Relaxed structures: F-43m ZrCoBi(110) on I-42d CuInS2(110)

3 cells of ZrCoBi(110) on 2 of CuInS2(110), with [1-1-2] along [1-10]; the film is strained by +3.9% and +2.9% in the plane and −2.7% along its normal. The learned potential PET-MAD placed the film on the substrate, for up to three pairs of terminations. DFT then relaxed up to 6 Å on each side of the interface, with the rest of the substrate held and the rest of the film rigid, and the same atoms of each slab alone.

The interface (33 Bi, 33 Co, 24 Cu, 24 In, 48 S and 33 Zr atoms), relaxed in r2SCAN+rVV10:
195
Lattice="4.4591 6.3681 0 -9.0945 6.3681 0 0 0 60.48" pbc="T T F"
S 1.046 3.769 7.719
S -1.272 10.137 7.719
S -1.075 0.843 7.842
S -3.393 7.211 7.842
Cu -0.854 2.984 8.519
In -5.427 5.997 8.451
In 1.35 5.997 8.451
Cu -3.172 9.352 8.519
Cu -4.719 3.312 9.7
Cu 2.058 3.312 9.7
S -2.435 3.916 9.787
S -4.753 10.284 9.787
In -9.027 6.399 9.868
In -2.251 6.399 9.868
S -6.765 7.344 10.008
S 0.012 7.344 10.008
S -5.639 4.064 11.693
S 1.138 4.064 11.693
In -1.183 3.179 11.802
Cu -5.688 6.367 11.802
Cu 1.089 6.367 11.802
In -3.501 9.547 11.802
S -3.504 7.072 11.927
S 3.273 7.072 11.927
S -6.908 7.072 13.639
S -0.131 7.072 13.639
Cu 0 0 13.752
In -4.547 3.184 13.752
In 2.229 3.184 13.752
Cu -2.318 6.368 13.752
S -2.231 4.072 13.865
S -4.549 10.441 13.865
S -1.072 0.888 15.583
S -3.39 7.256 15.583
Cu -1.159 3.184 15.695
In -5.706 6.368 15.695
In 1.071 6.368 15.695
Cu -3.477 9.552 15.695
S 1.028 3.888 15.808
S -1.29 10.256 15.808
S -2.36 3.888 17.526
S -4.678 10.256 17.526
In 0 0 17.639
Cu -4.547 3.184 17.639
Cu 2.23 3.184 17.639
In -2.318 6.368 17.639
S -6.778 7.256 17.752
S -0.001 7.257 17.752
S -5.619 4.072 19.47
S 1.157 4.073 19.47
In -1.159 3.184 19.582
Cu -5.706 6.368 19.582
Cu 1.071 6.368 19.582
In -3.477 9.552 19.582
S -3.519 7.072 19.695
S 3.257 7.072 19.695
S -6.908 7.072 21.413
S -0.131 7.072 21.413
Cu 0 0 21.526
In -4.547 3.184 21.526
In 2.23 3.184 21.526
Cu -2.318 6.368 21.526
S -2.231 4.072 21.639
S -4.549 10.441 21.639
S -1.072 0.888 23.357
S -3.39 7.256 23.357
Cu -1.159 3.184 23.469
In -5.706 6.368 23.469
In 1.071 6.368 23.469
Cu -3.477 9.552 23.469
S 1.028 3.888 23.582
S -1.29 10.256 23.582
S -2.476 3.935 25.135
S -4.716 10.203 25.304
In -2.256 6.389 25.39
Cu -6.873 9.445 25.359
Cu -0.142 9.434 25.394
In -4.655 12.672 25.374
S -6.782 7.163 25.556
S 0.081 7.151 25.658
S 0.865 3.76 27.069
In -1.616 3.142 27.335
S -5.545 3.963 27.276
Cu -5.627 6.24 27.315
S 3.179 6.944 27.403
S -3.531 7.22 27.381
In -3.464 9.716 27.408
Cu 1.168 5.888 27.764
Cu -8.779 6.46 28.883
In -3.86 2.983 29.011
In 1.136 2.65 29.249
S -6.613 6.746 29.319
Cu -2.438 6.995 29.299
S -4.58 10.652 29.475
S 0.71 5.609 30.085
S -3.71 5.365 30.202
Bi -1.45 2.06 31.32
Zr 2.964 5.347 31.322
Bi -1.59 8.441 31.317
Zr -6.07 5.215 31.378
Zr -1.461 5.312 31.435
Co -3.787 3.537 31.52
Co 0.866 3.682 31.475
Co -3.814 10.005 31.486
Bi -6.004 8.582 31.688
Co -6.051 6.731 33.506
Co -1.513 6.73 33.52
Co 3.007 6.766 33.53
Zr 0.71 8.332 33.507
Bi -3.851 11.566 33.54
Zr 0.715 1.984 33.58
Bi -3.792 5.162 33.591
Bi 0.779 5.197 33.615
Zr -3.707 8.336 33.587
Bi -1.508 2.007 35.682
Co 0.76 3.548 35.698
Co -3.752 3.557 35.7
Zr -6.045 5.166 35.686
Zr -1.518 5.163 35.688
Zr 3.025 5.178 35.691
Bi -6.056 8.373 35.666
Bi -1.511 8.37 35.689
Co -3.788 9.921 35.688
Zr 0.78 1.975 37.804
Bi -3.772 5.186 37.802
Bi 0.746 5.186 37.802
Co -6.038 6.738 37.803
Co -1.52 6.738 37.803
Co 2.998 6.738 37.803
Zr -3.797 8.343 37.804
Zr 0.721 8.343 37.804
Bi -3.831 11.554 37.802
Bi -1.484 2.002 39.923
Co -3.75 3.554 39.924
Co 0.768 3.554 39.924
Zr -6.027 5.159 39.925
Zr -1.509 5.159 39.925
Zr 3.009 5.159 39.925
Bi -6.06 8.37 39.923
Bi -1.542 8.37 39.923
Co -3.809 9.922 39.924
Zr 0.78 1.975 42.045
Bi -3.772 5.186 42.043
Bi 0.746 5.186 42.043
Co -6.038 6.738 42.045
Co -1.52 6.738 42.045
Co 2.998 6.738 42.045
Zr -3.797 8.343 42.045
Zr 0.721 8.343 42.045
Bi -3.831 11.554 42.043
Bi -1.484 2.002 44.164
Co -3.75 3.554 44.166
Co 0.768 3.554 44.166
Zr -6.027 5.159 44.166
Zr -1.509 5.159 44.166
Zr 3.009 5.159 44.166
Bi -6.06 8.37 44.164
Bi -1.542 8.37 44.164
Co -3.809 9.922 44.166
Zr 0.78 1.975 46.287
Bi -3.772 5.186 46.285
Bi 0.746 5.186 46.285
Co -6.038 6.738 46.286
Co -1.52 6.738 46.286
Co 2.998 6.738 46.286
Zr -3.797 8.343 46.287
Zr 0.721 8.343 46.287
Bi -3.831 11.554 46.285
Bi -1.481 1.983 48.419
Co -3.75 3.551 48.372
Co 0.768 3.551 48.372
Zr -6.029 5.136 48.371
Zr -1.511 5.136 48.371
Zr 3.007 5.136 48.371
Bi -6.058 8.351 48.419
Bi -1.54 8.351 48.419
Co -3.809 9.919 48.372
Bi -3.771 5.21 50.453
Bi 0.747 5.21 50.453
Co -6.036 6.675 50.547
Co -1.519 6.675 50.547
Co 2.999 6.675 50.547
Bi -3.83 11.578 50.453
Zr 0.78 2.003 50.582
Zr -3.797 8.371 50.582
Zr 0.721 8.371 50.582
Co -3.747 3.528 52.411
Co 0.771 3.529 52.411
Co -3.805 9.897 52.411
Zr -6.026 5.111 52.474
Zr -1.508 5.111 52.474
Zr 3.01 5.111 52.474
Bi -1.482 1.95 52.832
Bi -6.059 8.318 52.832
Bi -1.541 8.318 52.832

The strained slab of F-43m ZrCoBi(110) alone (33 Bi, 33 Co and 33 Zr atoms), relaxed in r2SCAN+rVV10:
99
Lattice="4.4591 6.3681 0 -9.0945 6.3681 0 0 0 35.84" pbc="T T F"
Bi -1.494 1.829 7.103
Bi -6.071 8.197 7.103
Bi -1.553 8.197 7.103
Co -3.765 3.501 7.536
Co 0.753 3.501 7.536
Zr -6.041 4.999 7.497
Zr -1.523 4.999 7.497
Zr 2.995 4.999 7.497
Co -3.824 9.869 7.536
Zr 0.768 1.983 9.364
Co -6.045 6.604 9.399
Co -1.527 6.604 9.399
Co 2.991 6.604 9.399
Zr -3.808 8.351 9.364
Zr 0.709 8.351 9.364
Bi -3.782 5.187 9.51
Bi 0.736 5.187 9.51
Bi -3.841 11.555 9.51
Bi -1.491 1.924 11.53
Bi -6.067 8.293 11.53
Bi -1.549 8.293 11.53
Co -3.759 3.502 11.582
Co 0.759 3.502 11.582
Zr -6.039 5.074 11.582
Zr -1.521 5.074 11.582
Zr 2.997 5.074 11.582
Co -3.818 9.87 11.582
Zr 0.77 1.923 13.681
Bi -3.781 5.134 13.679
Bi 0.737 5.134 13.679
Co -6.047 6.686 13.681
Co -1.529 6.686 13.681
Co 2.989 6.686 13.681
Zr -3.806 8.291 13.681
Zr 0.712 8.291 13.681
Bi -3.84 11.502 13.679
Bi -1.493 1.95 15.8
Co -3.759 3.502 15.801
Co 0.759 3.502 15.801
Zr -6.036 5.107 15.802
Zr -1.518 5.107 15.802
Zr 3 5.107 15.802
Bi -6.07 8.318 15.8
Bi -1.552 8.318 15.8
Co -3.818 9.87 15.801
Zr 0.77 1.923 17.922
Bi -3.781 5.134 17.921
Bi 0.737 5.134 17.921
Co -6.047 6.686 17.922
Co -1.529 6.686 17.922
Co 2.989 6.686 17.922
Zr -3.806 8.291 17.922
Zr 0.712 8.291 17.922
Bi -3.84 11.502 17.921
Bi -1.493 1.95 20.041
Co -3.759 3.502 20.043
Co 0.759 3.502 20.043
Zr -6.036 5.107 20.043
Zr -1.518 5.107 20.043
Zr 3 5.107 20.043
Bi -6.07 8.318 20.041
Bi -1.552 8.318 20.041
Co -3.818 9.87 20.043
Zr 0.77 1.923 22.164
Bi -3.781 5.134 22.162
Bi 0.737 5.134 22.162
Co -6.047 6.686 22.164
Co -1.529 6.686 22.164
Co 2.989 6.686 22.164
Zr -3.806 8.291 22.164
Zr 0.712 8.291 22.164
Bi -3.84 11.502 22.162
Co -3.759 3.499 24.249
Co 0.759 3.499 24.249
Zr -6.038 5.084 24.248
Zr -1.52 5.084 24.248
Zr 2.998 5.084 24.248
Co -3.818 9.867 24.249
Bi -1.49 1.931 24.296
Bi -6.067 8.299 24.296
Bi -1.549 8.299 24.296
Bi -3.78 5.157 26.331
Bi 0.738 5.157 26.331
Bi -3.839 11.525 26.331
Co -6.046 6.622 26.424
Co -1.528 6.622 26.424
Co 2.99 6.622 26.424
Zr 0.771 1.95 26.459
Zr -3.806 8.319 26.459
Zr 0.712 8.319 26.459
Co -3.756 3.476 28.288
Co 0.762 3.476 28.288
Co -3.815 9.844 28.288
Zr -6.035 5.059 28.351
Zr -1.517 5.059 28.351
Zr 3.001 5.059 28.351
Bi -1.491 1.898 28.709
Bi -6.068 8.266 28.709
Bi -1.55 8.266 28.709
